Relaxed crystal structures

Sr2RhSe3F (P4/mmm), relaxed in r2SCAN:
{"group": "P4/mmm", "cell": {"a": 4.753, "c": 16.553}, "sites": [["Sr", "1a", 0, 0, 0], ["Sr", "1d", 0.5, 0.5, 0.5], ["Sr", "2g", 0, 0, 0.2637], ["Rh", "2h", 0.5, 0.5, 0.163], ["Se", "2h", 0.5, 0.5, 0.3076], ["Se", "4i", 0, 0.5, 0.1255], ["F", "2e", 0, 0.5, 0.5]]}

Sr2RhSe3F (Pnma), relaxed in r2SCAN:
{"group": "Pnma", "cell": {"a": 14.547, "b": 4.011, "c": 10.818}, "sites": [["Sr", "4c", 0.0766, 0.75, 0.1217], ["Sr", "4c", 0.831, 0.25, 0.2205], ["F", "4c", 0.9725, 0.25, 0.0933], ["Se", "4c", 0.1283, 0.25, 0.3213], ["Se", "4c", 0.937, 0.75, 0.4042], ["Se", "4c", 0.7189, 0.25, 0.5015], ["Rh", "4c", 0.895, 0.25, 0.5409]]}

Sr2RhSe3F (C2/m), relaxed in r2SCAN:
{"group": "C2/m", "cell": {"a": 15.088, "b": 6.107, "c": 7.408, "beta": 104.49}, "sites": [["Sr", "4i", 0.0342, 0, 0.7716], ["Sr", "4i", 0.3611, 0, 0.4682], ["Rh", "4e", 0.25, 0.25, 0], ["Se", "4i", 0.1656, 0, 0.1712], ["Se", "4i", 0.2175, 0, 0.711], ["Se", "4i", 0.3907, 0, 0.082], ["F", "4h", 0, 0.251, 0.5]]}

Sr2RhSe3F (P21/m), relaxed in r2SCAN:
{"group": "P2_1/m", "cell": {"a": 12.978, "b": 3.927, "c": 14.337, "beta": 108.14}, "sites": [["F", "2e", 0.0451, 0.25, 0.096], ["F", "2e", 0.5506, 0.75, 0.0874], ["Sr", "2e", 0.1367, 0.75, 0.0563], ["Sr", "2e", 0.6375, 0.25, 0.0383], ["Sr", "2e", -0.0307, 0.25, 0.2532], ["Sr", "2e", 0.506, 0.75, 0.2471], ["Se", "2e", 0.8361, 0.75, 0.1115], ["Se", "2e", 0.3427, 0.25, 0.1312], ["Se", "2e", 0.1826, 0.25, 0.4221], ["Se", "2e", 0.4167, 0.75, 0.4175], ["Se", "2e", 0.67, 0.25, 0.3918], ["Se", "2e", 0.9321, 0.75, 0.4077], ["Rh", "2e", 0.1273, 0.75, 0.5088], ["Rh", "2e", 0.3808, 0.25, 0.5119]]}

Sr2RhSe3F (Pc), relaxed in r2SCAN:
{"group": "Pc", "cell": {"a": 32.463, "b": 6.356, "c": 6.399, "beta": 89.21}, "sites": [["Se", "2a", 0.0264, 0.1116, 0.893], ["Rh", "2a", 0.0387, 0.2474, 0.5294], ["Se", "2a", 0.0713, 0.4495, 0.2383], ["Rh", "2a", 0.0977, 0.2397, 0.9442], ["Se", "2a", 0.108, 0.1064, 0.5899], ["Se", "2a", 0.9732, 0.3882, 0.397], ["Rh", "2a", 0.9608, 0.2528, 0.035], ["Se", "2a", 0.9282, 0.0506, 0.7483], ["Rh", "2a", 0.9018, 0.2603, 0.4577], ["Se", "2a", 0.8917, 0.3936, 0.1051], ["Se", "2a", 0.1847, 0.2657, -0.0772], ["Sr", "2a", 0.1882, 0.254, 0.4041], ["F", "2a", 0.2596, 0.156, 0.3613], ["Sr", "2a", 0.2795, 0.2057, -0.0376], ["F", "2a", 0.3232, -0.031, 0.1855], ["F", "2a", 0.2921, 0.5305, 0.1913], ["Sr", "2a", 0.3357, 0.2948, 0.4145], ["F", "2a", 0.3563, 0.6583, 0.5166], ["Sr", "2a", 0.4285, 0.2521, -0.0371], ["Se", "2a", 0.4298, 0.2442, 0.4635], ["Sr", "2a", 0.5257, 0.2489, 0.4564], ["Se", "2a", 0.5253, 0.2516, -0.0434], ["Sr", "2a", 0.6215, 0.2508, -0.0502], ["Se", "2a", 0.6218, 0.249, 0.4499], ["Sr", "2a", 0.7181, 0.2489, 0.4421], ["Se", "2a", 0.7174, 0.252, -0.0569], ["Sr", "2a", 0.8129, 0.2445, -0.0804], ["Se", "2a", 0.8145, 0.2381, 0.4405]]}

Sr2RhSe3F (Pc), relaxed in r2SCAN:
{"group": "Pc", "cell": {"a": 32.805, "b": 6.344, "c": 6.387, "beta": 88.13}, "sites": [["Se", "2a", 0.0261, 0.11, 0.891], ["Rh", "2a", 0.038, 0.2465, 0.5278], ["Se", "2a", 0.0692, 0.4493, 0.233], ["Rh", "2a", 0.0948, 0.2429, 0.9355], ["Se", "2a", 0.1075, 0.1034, 0.5802], ["Se", "2a", 0.9732, 0.3878, 0.4032], ["Rh", "2a", 0.9612, 0.2526, 0.0419], ["Se", "2a", 0.9288, 0.0504, 0.7586], ["Rh", "2a", 0.9025, 0.2602, 0.4708], ["Se", "2a", 0.8927, 0.3926, 0.1182], ["F", "2a", 0.1651, 0.3555, 0.9337], ["Sr", "2a", 0.1905, 0.3028, 0.553], ["F", "2a", 0.234, 0.5289, 0.773], ["F", "2a", 0.2047, 0.9681, 0.7839], ["Sr", "2a", 0.2459, 0.2019, 0.0009], ["F", "2a", 0.2675, 0.84, 0.1003], ["Sr", "2a", 0.3381, 0.2486, 0.5398], ["Se", "2a", 0.3398, 0.2552, 0.0402], ["Sr", "2a", 0.4342, 0.2508, 0.0239], ["Se", "2a", 0.4346, 0.2487, 0.5241], ["Sr", "2a", 0.5294, 0.2496, 0.5082], ["Se", "2a", 0.53, 0.2505, 0.0081], ["Sr", "2a", 0.6246, 0.2505, 0.9922], ["Se", "2a", 0.6254, 0.2494, 0.4921], ["Sr", "2a", 0.7202, 0.2491, 0.4752], ["Se", "2a", 0.7201, 0.2518, 0.9762], ["Sr", "2a", 0.8141, 0.2445, 0.944], ["Se", "2a", 0.8166, 0.2385, 0.4637]]}

Sr2RhSe3F (P21/c), relaxed in r2SCAN:
{"group": "P2_1/c", "cell": {"a": 19.121, "b": 6.068, "c": 6.106, "beta": 73.55}, "sites": [["F", "4e", 0.0025, 0.2532, -0.0047], ["Sr", "4e", 0.071, 0.0034, 0.1851], ["Se", "4e", 0.1854, 0.8703, 0.72], ["Rh", "4e", 0.2119, 0.0038, 0.3287], ["Se", "4e", 0.244, 0.1352, 0.9383], ["Se", "4e", 0.4116, 1.0013, 0.3292], ["Sr", "4e", 0.4171, -0.0021, 0.8244]]}

Sr2RhSe3F (Pc), relaxed in r2SCAN:
{"group": "Pc", "cell": {"a": 42.153, "b": 6.249, "c": 6.283, "beta": 92.04}, "sites": [["Se", "2a", 0.021, 0.1105, 0.901], ["Rh", "2a", 0.0302, 0.2472, 0.5387], ["Se", "2a", 0.0536, 0.4515, 0.2571], ["Rh", "2a", 0.0767, 0.2483, 0.9753], ["Se", "2a", 0.0867, 0.1153, 0.6088], ["Se", "2a", 0.1296, 0.386, 0.0941], ["Rh", "2a", 0.1401, 0.2507, 0.4609], ["Se", "2a", 0.1612, 0.1028, 0.8108], ["Sr", "2a", 0.208, 0.2467, 0.1876], ["F", "2a", 0.2379, 0.0069, 0.4579], ["F", "2a", 0.2374, 0.5012, 0.4432], ["Sr", "2a", 0.271, 0.257, 0.7003], ["F", "2a", 0.3047, 0.4974, 0.9578], ["F", "2a", 0.3, 0.9781, 0.9524], ["Sr", "2a", 0.3329, 0.2119, 0.187], ["F", "2a", 0.3517, 0.84, 0.3118], ["Sr", "2a", 0.4067, 0.2411, 0.7786], ["Se", "2a", 0.4057, 0.2631, 0.2799], ["Sr", "2a", 0.4812, 0.2529, 0.2973], ["Se", "2a", 0.4809, 0.2467, 0.7974], ["Sr", "2a", 0.5558, 0.2492, 0.8153], ["Se", "2a", 0.5552, 0.2509, 0.3152], ["Sr", "2a", 0.6303, 0.2501, 0.3332], ["Se", "2a", 0.6297, 0.2499, 0.833], ["Sr", "2a", 0.7047, 0.2504, 0.8509], ["Se", "2a", 0.7043, 0.2495, 0.3509], ["Sr", "2a", 0.7795, 0.2488, 0.368], ["Se", "2a", 0.7785, 0.2517, 0.8684], ["Sr", "2a", 0.853, 0.2468, 0.8734], ["Se", "2a", 0.8538, 0.2406, 0.3881], ["Se", "2a", 0.979, 0.3855, 0.3892], ["Rh", "2a", 0.9695, 0.2514, 0.0202], ["Se", "2a", 0.9442, 0.0519, 0.7251], ["Rh", "2a", 0.9235, 0.2598, 0.4268], ["Se", "2a", 0.9154, 0.3887, 0.0661]]}

Sr2RhSe3F (P21/c), relaxed in r2SCAN:
{"group": "P2_1/c", "cell": {"a": 32.545, "b": 6.352, "c": 6.426, "beta": 90.7}, "sites": [["Se", "4e", 0.0285, 0.8539, 0.1602], ["Rh", "4e", 0.041, 0.9956, 0.8078], ["Se", "4e", 0.072, 0.1982, 0.5164], ["Rh", "4e", 0.099, 0.9905, 0.2222], ["Se", "4e", 0.1102, 0.8564, 0.8696], ["Se", "4e", 0.1864, 0.0131, 0.2027], ["Sr", "4e", 0.1883, 0.0051, 0.6801], ["Sr", "4e", 0.2825, 0.002, 0.2028], ["Se", "4e", 0.2836, 0.9965, 0.7038], ["Sr", "4e", 0.3797, 0.9977, 0.7101], ["Se", "4e", 0.3783, 0.0062, 0.2094], ["F", "4e", 0.4516, 0.9084, 0.6653], ["Sr", "4e", 0.4723, 0.9549, 0.2703], ["F", "4e", 0.4846, 0.2812, 0.5008]]}

Sr4Rh2Se5F4 (Pc), no spin, relaxed in r2SCAN:
{"group": "Pc", "cell": {"a": 15.529, "b": 6.376, "c": 6.431, "beta": 91.94}, "sites": [["Se", "2a", 0.062, 0.1126, 0.893], ["Rh", "2a", 0.0812, 0.2389, 0.538], ["Se", "2a", 0.1438, 0.4475, 0.2465], ["Rh", "2a", 0.2068, 0.2405, 0.9554], ["Se", "2a", 0.2261, 0.1114, 0.6008], ["Se", "2a", 0.3872, 0.2648, 0.9515], ["Sr", "2a", 0.3942, 0.2564, 0.4314], ["F", "2a", 0.5435, 0.1559, 0.4064], ["Sr", "2a", 0.585, 0.2049, 0.0132], ["F", "2a", 0.6766, 0.9681, 0.2465], ["F", "2a", 0.6097, 0.5315, 0.2459], ["Sr", "2a", 0.701, 0.2957, 0.4792], ["F", "2a", 0.7416, 0.6592, 0.585], ["Sr", "2a", 0.8933, 0.2584, 0.0621], ["Se", "2a", 0.8999, 0.2568, 0.5421]]}

Sr2RhSe3F (Pca21), relaxed in r2SCAN:
{"group": "Pca2_1", "cell": {"a": 6.351, "b": 32.446, "c": 6.414}, "sites": [["Sr", "4a", 0.0036, 0.1209, 0.0176], ["Sr", "4a", 0.0401, 0.0277, 0.5183], ["Sr", "4a", 0.0023, 0.7815, 0.0165], ["Sr", "4a", 0.0047, 0.6869, 0.5004], ["Rh", "4a", 0.0027, 0.461, 0.1265], ["Rh", "4a", 0.0103, 0.402, 0.5451], ["Se", "4a", 0.0074, 0.8776, 0.0177], ["Se", "4a", 0.0037, 0.2175, 0.0175], ["Se", "4a", 0.0126, 0.6852, 0.0222], ["Se", "4a", 0.1382, 0.4734, 0.4891], ["Se", "4a", 0.1437, 0.3918, 0.1924], ["Se", "4a", 0.1992, 0.5716, 0.3375], ["F", "4a", 0.0896, 0.0487, 0.0171], ["F", "4a", 0.25, 0.9858, 0.268]]}
